Relaxed surfaces of RhIrGa2 (P4/mmm)

Miller indices refer to the conventional cell with roughly a = 4.3 Å, c = 3.0 Å. A slab's termination, or an adsorbate's site, needn't be the most stable one. Unless it was free, the lattice is the bulk crystal's, which may come from another functional.

A (100) slab with H added as an adsorbate (Ga8HIr4Rh4), relaxed in RPBE with the first 8 atoms held:
17
Lattice="3.0415 4.3546 0 -3.0415 4.3546 0 0 0 20.8719" pbc="T T F"
Ga -1.521 2.177 5.761
Ga 1.521 2.177 5.761
Rh 0 0 6.034
Rh 0 4.355 6.034
Ir 0 2.177 8.097
Ga -1.521 4.355 8.097
Ga 1.521 4.355 8.097
Ir 0 6.532 8.097
Rh 0 0.049 10.195
Rh 0 4.305 10.194
Ga -1.502 6.532 10.237
Ga 1.502 6.532 10.237
Ir -0.001 6.533 12.268
Ir 0 2.18 12.407
Ga -1.521 4.356 12.567
Ga 1.521 4.356 12.567
H 0 2.168 14.014

A (100) slab with H added as an adsorbate (Ga8HIr4Rh4), relaxed in RPBE with the first 8 atoms held:
17
Lattice="3.0415 4.3546 0 -3.0415 4.3546 0 0 0 20.8719" pbc="T T F"
Ga -1.521 4.355 5.717
Ga 1.521 4.355 5.717
Ir 0 2.177 6.038
Ir 0 6.532 6.038
Rh 0 0 8.097
Ga -1.521 2.177 8.097
Ga 1.521 2.177 8.097
Rh 0 4.355 8.097
Ir 0 2.194 10.204
Ga -1.528 4.349 10.242
Ga 1.528 4.349 10.242
Ir 0 6.498 10.192
Rh 0 0.013 12.277
Rh 0 4.417 12.387
Ga -1.503 2.203 12.549
Ga 1.503 2.203 12.549
H 0 3.895 13.907

A (100) slab with S added as an adsorbate (Ga8Ir4Rh4S), relaxed in RPBE with the first 8 atoms held:
17
Lattice="3.0415 4.3546 0 -3.0415 4.3546 0 0 0 20.8719" pbc="T T F"
Ga -1.521 2.177 5.761
Ga 1.521 2.177 5.761
Rh 0 0 6.034
Rh 0 4.355 6.034
Ir 0 2.177 8.097
Ga -1.521 4.355 8.097
Ga 1.521 4.355 8.097
Ir 0 6.532 8.097
Rh 0.003 0.007 10.201
Rh -0.003 4.362 10.201
Ga -1.521 6.515 10.214
Ga -1.521 2.224 10.259
Ir 0.095 2.31 12.345
Ir -0.095 6.665 12.345
Ga 1.52 4.566 12.4
Ga -1.52 3.903 13.29
S -1.521 5.984 14.146

A (100) slab with S added as an adsorbate (Ga8Ir4Rh4S), relaxed in RPBE with the first 8 atoms held:
17
Lattice="3.0415 4.3546 0 -3.0415 4.3546 0 0 0 20.8719" pbc="T T F"
Ga -1.521 4.355 5.717
Ga 1.521 4.355 5.717
Ir 0 2.177 6.038
Ir 0 6.532 6.038
Rh 0 0 8.097
Ga -1.521 2.177 8.097
Ga 1.521 2.177 8.097
Rh 0 4.355 8.097
Ir -0.008 2.172 10.198
Ga 1.521 4.37 10.224
Ir 0.008 6.527 10.198
Ga -1.521 4.323 10.265
Rh 0.09 4.219 12.349
Rh -0.09 8.574 12.349
Ga -1.521 6.332 12.392
Ga -1.521 2.586 13.23
S 1.521 4.892 14.151
